Relaxed structures: amorphous Si59B41 oxynitride with 26% N

A learned potential made each cell by melting and quenching, and DFT then relaxed it at 0 K.

A cell of the glass, with its volume free (B16N16O46Si23), relaxed in r2SCAN+rVV10:
101
Lattice="10.789 0 0 0 10.789 0 0 0 10.789" pbc="T T T"
N 4.491 5.424 0.046
O 1.162 1.915 0.193
O 9.997 3.763 0.207
O 7.9 1.312 0.392
B 4.93 2.061 0.505
O 0.974 5.668 0.499
Si 4.374 7.153 0.544
Si 10.175 5.362 0.557
N 4.47 0.642 0.668
B 7.027 7.716 0.737
Si 10.714 2.546 1.027
B 8.796 0.546 1.073
B 4.673 4.569 1.24
O 5.761 7.657 1.248
O 8.474 10.056 1.362
O 9.917 1.197 1.46
N 4.659 3.094 1.517
O 3.03 7.073 1.497
N 8.185 7.724 1.635
B 4.036 0.26 1.97
O 9.479 5.626 1.997
B 8.721 8.934 2.116
B 8.452 6.463 2.313
O 4.849 5.373 2.363
O 3.675 9.746 2.39
O 0.323 3.174 2.459
Si 2.24 7.379 2.828
N 0.853 8.12 3.013
Si 4.625 2.578 3.237
O 7.558 6.035 3.225
N 3.945 0.967 3.252
N 9.286 9.007 3.478
O 8.754 2.4 3.588
B 10.736 8.924 3.719
B 3.654 10.328 3.678
Si 10.368 2.537 3.757
O 6.141 2.42 3.857
Si 4.342 5.407 3.899
O 0.198 1.064 3.962
O 3.909 3.816 4.095
N 3.203 6.747 4.093
O 7.425 0.105 4.176
Si 7.507 1.724 4.376
Si 7.013 6.539 4.64
Si 8.089 9.465 4.627
O 3.414 9.561 4.769
O 0.421 9.694 4.809
O 5.593 5.777 4.86
N 6.833 8.258 4.903
B 0.578 0.236 4.959
O 10.722 3.509 4.955
Si 3.166 7.988 5.345
O 8.114 5.98 5.665
O 7.825 2.005 5.949
O 0.891 5.74 5.856
O 1.132 0.788 6.094
B 0.728 7.053 6.141
O 1.77 7.916 6.132
O 8.736 9.652 6.108
Si 0.235 4.328 6.272
Si 5.908 8.531 6.343
N 4.376 7.779 6.447
O 10.28 7.523 6.463
O 5.904 10.103 6.69
O 1.357 3.578 7.14
O 9.669 4.436 7.133
Si 8.252 5.224 7.069
Si 9.811 8.942 7.074
O 6.996 4.196 7.155
Si 7.101 2.6 7.263
B 0.889 0.433 7.388
O 5.675 1.804 7.384
B 4.967 6.942 7.494
O 6.251 7.533 7.624
N 0.094 10.09 7.738
Si 5.609 0.274 7.945
O 4.541 5.838 8.128
Si 2.119 2.796 8.289
O 8.244 6.236 8.269
N 1.416 1.264 8.468
O 7.912 2.311 8.658
N 9.3 8.706 8.726
O 4.228 10.754 8.712
B 10.198 9.812 9.002
O 6.726 0.098 9.126
N 3.323 3.453 9.102
Si 3.701 5.063 9.317
O 2.343 6.016 9.374
Si 8.583 7.312 9.387
Si 7.109 1.525 9.833
Si 1.108 0.592 10.035
O 10.422 10.624 10.077
O 7.208 7.671 10.188
Si 3.926 10.262 10.239
O 5.772 2.351 10.251
O 9.56 6.411 10.313
B 1.547 6.501 10.349
O 1.319 7.871 10.369
N 3.828 8.496 10.357
B 2.349 8.757 10.363
N 2.22 10.192 10.399

A cell of the glass, with its volume free (B16N16O46Si23), relaxed in r2SCAN+rVV10:
101
Lattice="10.9212 0 0 0 10.9212 0 0 0 10.9212" pbc="T T T"
B 9.295 3.613 0.014
O 2.247 5.594 0.025
O 4.797 5.621 0.019
O 6.862 8.346 0.025
B 8.965 1.048 0.149
O 8.703 2.381 0.235
O 10.588 6.537 0.195
Si 2.305 1.876 0.669
Si 5.499 8.819 0.791
Si 5.189 0.855 1.008
O 10.066 4.075 1.031
N 8.594 0.048 1.149
O 2.4 3.442 1.102
B 1.987 4.724 1.054
N 6.779 4.222 1.151
Si 9.618 9.573 1.173
O 3.664 1.232 1.302
O 1.05 1.092 1.384
Si 10.615 5.539 1.466
N 5.789 10.277 1.565
O 8.753 8.376 1.83
N 6.447 1.672 1.915
O 4.954 7.75 1.891
B 6.938 3.004 1.99
O 1.175 5.253 2.029
O 0.005 9.957 2.038
B 0.926 0.034 2.234
Si 7.198 0.107 2.215
B 7.183 4.889 2.37
O 9.719 6.084 2.679
N 7.037 6.27 2.773
Si 8.529 7.138 2.86
N 7.594 3.705 3.092
Si 5.519 6.994 3.213
O 1.721 10.871 3.342
O 4.314 5.955 3.723
N 7.351 10.513 3.901
O 8.582 7.92 4.256
O 5.96 8.122 4.338
B 7.776 3.361 4.447
O 4.924 0.809 4.544
O 2.182 4.066 4.483
O 1.114 8.583 4.474
Si 3.079 5.434 4.699
Si 7.376 8.917 4.656
Si 1.441 10.14 4.754
Si 6.519 0.753 4.897
O 7.306 2.149 4.869
O 1.893 6.488 4.855
O 2.545 1.691 5.177
O 8.417 4.186 5.327
B 1.607 7.698 5.373
O 0.148 10.737 5.521
Si 3.719 0.706 5.644
Si 1.627 2.942 5.555
O 0.092 2.358 5.776
N 2.861 10.15 5.763
O 7.771 9.086 6.214
N 3.797 5.277 6.271
B 7.807 4.803 6.386
N 6.421 5.036 6.379
B 5.167 5.156 6.382
N 6.534 0.346 6.567
Si 10.728 0.947 6.618
N 1.875 8.091 6.778
B 2.804 9.212 6.872
O 4.338 1.271 7.049
O 1.971 3.463 7.047
Si 7.858 10.387 7.158
N 9.312 0.409 7.424
B 5.673 1.178 7.359
O 8.612 5.187 7.429
Si 2.671 4.823 7.509
O 0.976 0.908 7.796
O 1.463 5.877 7.752
B 1.298 7.238 7.829
O 3.678 9.38 7.934
O 6.169 1.928 8.379
O 5.987 8.171 8.566
B 9.084 0.026 8.846
O 0.458 7.728 8.801
N 7.995 9.94 8.818
B 1.536 1.334 8.889
O 3.493 4.573 8.864
Si 8.311 5.493 8.977
Si 4.435 8.453 9.019
O 3.542 7.1 9.121
N 8.653 7.169 9.306
O 6.782 5.221 9.422
Si 7.403 8.413 9.403
B 5.616 1.983 9.62
O 9.15 4.36 9.803
O 9.631 0.667 9.907
Si 10.218 7.584 9.934
N 2.134 1.708 9.951
Si 3.514 5.738 9.988
O 5.325 3.146 10.241
O 5.427 0.828 10.303
O 4.396 9.049 10.531
Si 5.975 4.558 10.648
O 10.094 9.046 10.634

A cell of the glass, with its volume free (B16N16O46Si23), relaxed in r2SCAN+rVV10:
101
Lattice="11.0027 0 0 0 11.0027 0 0 0 11.0027" pbc="T T T"
Si 7.477 0.708 0.221
O 9.395 3.139 0.228
Si 2.964 10.077 0.236
B 9.797 1.853 0.275
Si 4.605 1.639 0.393
O 7.218 10.137 0.359
O 9.094 8.643 0.605
O 4.133 0.114 0.651
O 8.958 0.942 0.876
N 6.245 1.709 0.93
B 7.837 9.061 0.969
O 3.618 2.747 1.101
Si 5.867 7.567 1.554
O 2.302 9.604 1.641
O 6.221 3.969 1.806
B 6.458 2.656 2.003
O 7.198 8.426 1.978
O 4.65 8.54 2.094
B 3.48 3.079 2.435
B 6.534 5.127 2.473
O 5.69 6.2 2.479
Si 3.364 9.174 2.808
O 2.659 4.054 2.929
O 7.673 5.185 3.234
O 4.247 2.346 3.304
N 6.657 2.148 3.419
O 2.734 7.994 3.717
O 3.589 10.53 3.7
B 1.698 4.289 3.906
B 5.33 1.938 4.014
B 7.893 2.276 4.004
O 0.68 3.321 3.975
O 7.875 7.377 4.237
B 7.545 6.069 4.29
N 9.078 2.395 4.48
O 0.218 7.389 4.674
N 1.623 5.437 4.779
Si 1.884 7.17 4.752
Si 10.377 3.275 4.936
Si 3.688 0.175 5.189
N 5.018 1.279 5.291
O 10.002 4.797 5.416
O 8.472 9.71 5.359
O 6.996 5.613 5.46
O 10.769 0.092 5.597
O 5.566 3.747 5.593
Si 0.078 5.99 5.564
Si 7.774 8.259 5.609
O 2.282 0.888 5.72
B 5.831 5.046 5.872
O 3.914 9.925 6.151
O 2.296 7.548 6.303
Si 0.849 0.943 6.424
O 0.098 2.543 6.352
N 6.278 8.439 6.384
Si 9.514 10.398 6.38
Si 5.37 2.428 6.528
O 4.982 5.827 6.595
O 8.705 7.336 6.591
N 0.189 6.629 7.189
O 10.275 9.261 7.246
Si 5.088 9.475 7.168
O 8.721 0.469 7.304
O 6.754 2.247 7.353
Si 5.677 7.112 7.356
B 1.499 7.296 7.406
O 4.133 2.779 7.525
Si 9.896 7.706 7.586
N 0.568 0.99 8.127
Si 10.795 2.556 8.088
N 4.548 8.146 8.059
N 5.415 10.809 8.123
Si 8.001 1.632 8.188
O 6.719 6.501 8.401
N 9.193 2.837 8.528
O 0.782 3.658 8.679
N 1.845 7.688 8.746
B 4.97 0.705 8.91
B 3.991 2.892 8.891
O 9.404 7.752 9.126
Si 3.5 7.764 9.262
O 3.361 3.907 9.495
B 0.469 4.734 9.49
O 7.53 1.085 9.639
O 3.847 6.195 9.643
Si 0.521 0.256 9.708
N 4.511 1.776 9.67
O 10.181 5.066 9.735
B 2.928 5.186 9.674
Si 8.929 4.015 9.906
N 1.551 5.54 9.948
B 1.192 6.96 9.865
O 10.545 10.001 9.877
Si 6.762 6.099 9.977
N 7.457 4.647 10.125
O 1.986 10.858 10.22
Si 10.097 8.526 10.377
O 3.546 8.78 10.504
O 10.954 1.469 10.637
O 0.378 7.587 10.755
N 6.084 7.165 10.972
